Relaxed surfaces of MnSbCo2 (P4/mmm)

Miller indices refer to the conventional cell with roughly a = 4.2 Å, c = 3.0 Å. A slab's termination, or an adsorbate's site, needn't be the most stable one. Unless it was free, the lattice is the bulk crystal's, which may come from another functional.

A (111) slab with H added as an adsorbate (24 Co, 1 H, 12 Mn and 12 Sb atoms, net moment 66.4 μB), relaxed in RPBE with the first 24 atoms held:
49
Lattice="7.2732 4.9016 0 -1.3183 9.8032 0 0 0 20.8304" pbc="T T F"
Sb 1.603 1.08 5.624
Sb 3.588 5.982 5.624
Sb 5.572 10.883 5.624
Mn -0.08 3.51 6.012
Mn 5.209 3.51 6.012
Mn 1.905 8.412 6.012
Co 2.656 3.486 6.092
Co 0.925 6.055 6.092
Co 6.213 6.055 6.092
Co -0.648 8.388 6.092
Co 4.641 8.388 6.092
Co 2.91 10.956 6.092
Co 0.707 2.208 8.064
Mn 3.297 2.222 8.097
Sb 1.673 4.691 8.106
Co 4.297 4.728 8.064
Sb 6.961 4.691 8.106
Mn -0.006 7.124 8.097
Co 2.692 7.109 8.064
Mn 5.282 7.124 8.097
Co 0.993 9.63 8.064
Sb 3.658 9.593 8.106
Co 6.282 9.63 8.064
Co 4.677 12.011 8.064
Mn 1.31 0.883 10.242
Sb -0.366 3.328 10.21
Sb 4.921 3.316 10.188
Sb 1.629 8.214 10.21
Co 2.304 3.282 10.28
Co 0.611 5.8 10.275
Mn 3.313 5.777 10.267
Co 5.899 5.795 10.266
Co -1.006 8.193 10.266
Co 4.287 8.191 10.275
Co 2.589 10.706 10.28
Mn 5.28 10.705 10.267
Co 0.35 1.985 12.224
Co 2.377 6.887 12.249
Co 0.653 9.382 12.224
Co 5.957 9.421 12.25
Co 4.038 4.441 12.296
Mn 1.419 4.507 12.325
Mn 6.72 4.529 12.335
Mn 3.392 9.426 12.325
Co 4.314 11.877 12.296
Sb 2.926 1.972 12.682
Sb -0.318 6.93 12.686
Sb 4.985 6.907 12.686
H 4 13.386 13.126

A (111) slab with H added as an adsorbate (24 Co, 1 H, 12 Mn and 12 Sb atoms, net moment 66.1 μB), relaxed in RPBE with the first 24 atoms held:
49
Lattice="7.2732 4.9016 0 -1.3183 9.8032 0 0 0 20.8304" pbc="T T F"
Sb 1.603 1.08 5.624
Sb 3.588 5.982 5.624
Sb 5.572 10.883 5.624
Mn -0.08 3.51 6.012
Mn 5.209 3.51 6.012
Mn 1.905 8.412 6.012
Co 2.656 3.486 6.092
Co 0.925 6.055 6.092
Co 6.213 6.055 6.092
Co -0.648 8.388 6.092
Co 4.641 8.388 6.092
Co 2.91 10.956 6.092
Co 0.707 2.208 8.064
Mn 3.297 2.222 8.097
Sb 1.673 4.691 8.106
Co 4.297 4.728 8.064
Sb 6.961 4.691 8.106
Mn -0.006 7.124 8.097
Co 2.692 7.109 8.064
Mn 5.282 7.124 8.097
Co 0.993 9.63 8.064
Sb 3.658 9.593 8.106
Co 6.282 9.63 8.064
Co 4.677 12.011 8.064
Mn 1.332 0.898 10.218
Sb -0.346 3.319 10.237
Sb 4.938 3.328 10.217
Mn 3.302 5.802 10.227
Sb 1.628 8.237 10.237
Mn 5.299 10.686 10.227
Co 2.313 3.286 10.277
Co 0.612 5.81 10.266
Co 5.899 5.814 10.267
Co -0.988 8.187 10.267
Co 4.296 8.19 10.266
Co 2.596 10.713 10.277
Co 3.964 4.563 12.218
Co 2.371 6.871 12.238
Co 5.94 9.421 12.238
Co 4.399 11.765 12.218
Co 0.433 1.934 12.281
Mn 1.407 4.508 12.319
Mn 6.64 4.475 12.316
Mn 3.388 9.416 12.319
Co 0.637 9.478 12.281
Sb 3.098 2.088 12.708
Sb -0.276 6.937 12.704
Sb 5.008 6.943 12.704
H 0.721 0.486 13.149

A (111) slab with S added as an adsorbate (24 Co, 12 Mn, 1 S and 12 Sb atoms, net moment 66 μB), relaxed in RPBE with the first 24 atoms held:
49
Lattice="7.2732 4.9016 0 -1.3183 9.8032 0 0 0 20.8304" pbc="T T F"
Sb 1.603 1.08 5.624
Sb 3.588 5.982 5.624
Sb 5.572 10.883 5.624
Mn -0.08 3.51 6.012
Mn 5.209 3.51 6.012
Mn 1.905 8.412 6.012
Co 2.656 3.486 6.092
Co 0.925 6.055 6.092
Co 6.213 6.055 6.092
Co -0.648 8.388 6.092
Co 4.641 8.388 6.092
Co 2.91 10.956 6.092
Co 0.707 2.208 8.064
Mn 3.297 2.222 8.097
Sb 1.673 4.691 8.106
Co 4.297 4.728 8.064
Sb 6.961 4.691 8.106
Mn -0.006 7.124 8.097
Co 2.692 7.109 8.064
Mn 5.282 7.124 8.097
Co 0.993 9.63 8.064
Sb 3.658 9.593 8.106
Co 6.282 9.63 8.064
Co 4.677 12.011 8.064
Sb -0.361 3.33 10.201
Sb 4.936 3.326 10.224
Sb 1.633 8.219 10.201
Mn 1.31 0.883 10.25
Co 2.314 3.294 10.287
Co 0.62 5.8 10.275
Mn 3.322 5.777 10.263
Co 5.909 5.796 10.269
Co -1.002 8.203 10.269
Co 4.29 8.201 10.275
Co 2.604 10.711 10.287
Mn 5.283 10.714 10.263
Co 0.303 1.99 12.23
Co 2.382 6.893 12.234
Co 0.64 9.337 12.23
Co 5.965 9.424 12.234
Co 3.998 4.418 12.348
Mn 1.42 4.505 12.335
Mn 3.391 9.428 12.335
Co 4.277 11.85 12.348
Mn 6.731 4.536 12.371
Sb 2.88 1.941 12.654
Sb -0.303 6.893 12.66
Sb 4.957 6.935 12.66
S 5.379 3.625 13.943

A (111) slab with S added as an adsorbate (24 Co, 12 Mn, 1 S and 12 Sb atoms, net moment 65.5 μB), relaxed in RPBE with the first 24 atoms held:
49
Lattice="7.2732 4.9016 0 -1.3183 9.8032 0 0 0 20.8304" pbc="T T F"
Sb 1.603 1.08 5.624
Sb 3.588 5.982 5.624
Sb 5.572 10.883 5.624
Mn -0.08 3.51 6.012
Mn 5.209 3.51 6.012
Mn 1.905 8.412 6.012
Co 2.656 3.486 6.092
Co 0.925 6.055 6.092
Co 6.213 6.055 6.092
Co -0.648 8.388 6.092
Co 4.641 8.388 6.092
Co 2.91 10.956 6.092
Co 0.707 2.208 8.064
Mn 3.297 2.222 8.097
Sb 1.673 4.691 8.106
Co 4.297 4.728 8.064
Sb 6.961 4.691 8.106
Mn -0.006 7.124 8.097
Co 2.692 7.109 8.064
Mn 5.282 7.124 8.097
Co 0.993 9.63 8.064
Sb 3.658 9.593 8.106
Co 6.282 9.63 8.064
Co 4.677 12.011 8.064
Mn 1.316 0.904 10.221
Sb -0.364 3.335 10.23
Mn 3.317 5.782 10.221
Sb 1.642 8.235 10.216
Mn 5.309 10.705 10.229
Sb 3.621 13.116 10.23
Co 2.301 3.294 10.261
Co 0.619 5.81 10.273
Co 5.902 5.798 10.261
Co -0.989 8.196 10.273
Co 4.296 8.2 10.287
Co 2.606 10.707 10.287
Co 0.351 1.955 12.225
Co 3.929 4.493 12.225
Co 2.439 6.864 12.21
Co 0.671 9.487 12.21
Mn 1.388 4.517 12.323
Co 5.96 9.49 12.318
Co 4.427 11.765 12.318
Mn 5.375 14.296 12.323
Mn 3.318 9.364 12.358
Sb 2.968 2.064 12.677
Sb 5.012 6.878 12.677
Sb -0.174 7.011 12.678
S 4.64 10.255 13.939

A (111) slab (24 Co, 12 Mn and 12 Sb atoms, net moment 66.2 μB), relaxed in RPBE with the first 24 atoms held:
48
Lattice="7.2732 4.9016 0 -1.3183 9.8032 0 0 0 20.8304" pbc="T T F"
Sb 1.603 1.08 5.624
Sb 3.588 5.982 5.624
Sb 5.572 10.883 5.624
Mn -0.08 3.51 6.012
Mn 5.209 3.51 6.012
Mn 1.905 8.412 6.012
Co 2.656 3.486 6.092
Co 0.925 6.055 6.092
Co 6.213 6.055 6.092
Co -0.648 8.388 6.092
Co 4.641 8.388 6.092
Co 2.91 10.956 6.092
Co 0.707 2.208 8.064
Mn 3.297 2.222 8.097
Sb 1.673 4.691 8.106
Co 4.297 4.728 8.064
Sb 6.961 4.691 8.106
Mn -0.006 7.124 8.097
Co 2.692 7.109 8.064
Mn 5.282 7.124 8.097
Co 0.993 9.63 8.064
Sb 3.658 9.593 8.106
Co 6.282 9.63 8.064
Co 4.677 12.011 8.064
Mn 1.318 0.888 10.236
Sb -0.359 3.322 10.224
Sb 4.93 3.322 10.224
Mn 3.303 5.79 10.235
Sb 1.626 8.224 10.224
Mn 5.288 10.691 10.235
Co 2.306 3.284 10.268
Co 0.606 5.806 10.267
Co 5.895 5.806 10.267
Co -0.997 8.186 10.267
Co 4.291 8.185 10.267
Co 2.592 10.708 10.268
Co 0.387 1.953 12.237
Co 3.94 4.526 12.237
Co 2.371 6.855 12.238
Co 0.638 9.428 12.237
Co 5.926 9.428 12.238
Co 4.355 11.756 12.237
Mn 1.386 4.498 12.319
Mn 6.675 4.499 12.319
Mn 3.372 9.4 12.319
Sb 3.013 2.03 12.705
Sb -0.29 6.933 12.705
Sb 4.999 6.932 12.705
